Relaxed point defects in LaVO4 (P21/c)

Each is one defect in a periodic cell, named by the atoms that it adds and removes. Nearby atoms may have rearranged, and its site needn't be the most stable one. Unless it was free, the lattice is the bulk crystal's, which may come from another functional.

One O vacancy (La16O63V16), relaxed in r2SCAN:
95
Lattice="-4.8967 7.2896 6.8249 4.8967 7.2896 -6.8249 -8.5509 -21.8688 -6.8086" pbc="T T T"
La -3.891 -13.435 -11.746
O -1.516 -6.552 -10.331
O -5.958 -9.812 -9.528
O -4.04 -12.599 -9.415
O 0.735 -2.534 -9.426
O -6.041 -17.126 -9.075
V -4.908 -8.547 -8.904
O -6.17 -14.513 -8.555
O -1.898 -3.618 -8.596
La -6.267 -12.03 -8.355
V -3.043 -4.832 -8.175
O -3.735 -8.833 -7.657
O -2.065 -6.086 -7.537
O -4.004 -11.652 -6.976
O -4.187 -4.287 -7.027
O 2.677 2.901 -6.964
O -6.31 -10.121 -6.733
O -8.243 -15.729 -6.127
O -1.672 -1.172 -6.063
O -6.439 -12.99 -6.013
O -8.35 -8.438 -6.022
O -6.543 -5.495 -6.013
O 0.265 1.567 -6.02
V -7.391 -9.743 -5.474
V -0.708 -2.457 -5.486
La -4.063 -9.746 -5.352
O -4.331 -7.254 -5.254
La 2.689 4.793 -5.322
La -3.957 -2.456 -5.242
O 2.438 7.25 -5.177
O -8.531 -10.981 -5.118
O -1.842 -3.68 -5.066
O -4.157 0.033 -5.11
O -8.738 -18.241 -5.002
La -8.652 -13.544 -4.977
La -2.035 -6.178 -4.906
La -1.962 1.164 -4.912
V -7.763 -16.82 -4.776
V -5.358 -13.368 -4.755
V -5.451 -6.032 -4.805
V 1.364 1.209 -4.768
O -6.099 -2.161 -4.373
O -6.304 -9.339 -4.23
O -4.442 -4.81 -4.168
O 0.454 5.191 -4.189
O -6.55 -6.546 -3.611
O 0.157 7.973 -3.564
O -8.568 -15.684 -3.482
O 0.301 0.825 -3.503
O -8.903 -8.222 -3.324
O -2.028 -0.766 -3.287
O -8.949 -12.685 -2.601
O -2.231 -5.297 -2.584
O -4.026 -2.499 -2.593
O -2.236 2.051 -2.611
V -3.204 6.062 -2.072
V -9.933 -8.48 -1.989
V -3.077 -1.193 -2.029
La -6.599 -8.425 -1.94
O -6.689 -3.635 -1.822
La -6.442 -1.143 -1.816
La 0.154 6.124 -1.812
O 0.017 10.935 -1.773
O -11.039 -14.611 -1.69
O -4.363 -7.287 -1.728
La -11.257 -12.252 -1.583
O -4.243 0.015 -1.625
O 0.007 3.622 -1.648
La -4.446 -4.798 -1.51
La -4.509 2.49 -1.526
V -7.837 -4.842 -1.375
V -1.137 9.731 -1.358
V -1.167 2.408 -1.333
O -6.871 -6.122 -0.779
O -1.994 -1.619 -0.794
O -0.217 1.092 -0.781
O -2.114 5.695 -0.813
O -0.188 8.443 -0.762
O -8.839 -8.749 -0.721
O -2.262 2.807 -0.106
O -4.507 -2.872 0.123
O -4.537 4.377 0.112
O -6.463 -1.114 0.799
O -4.709 1.6 0.817
V -5.545 -2.442 1.388
La -2.374 4.73 1.491
O -6.727 -3.647 1.726
O -2.383 7.262 1.725
V -3.64 1.149 2.06
O -9.352 -4.744 2.625
O -4.533 5.28 2.571
O -2.608 9.827 2.615
O -2.707 2.448 2.665
O -7.063 -0.849 3.472
La -4.624 6.116 4.919
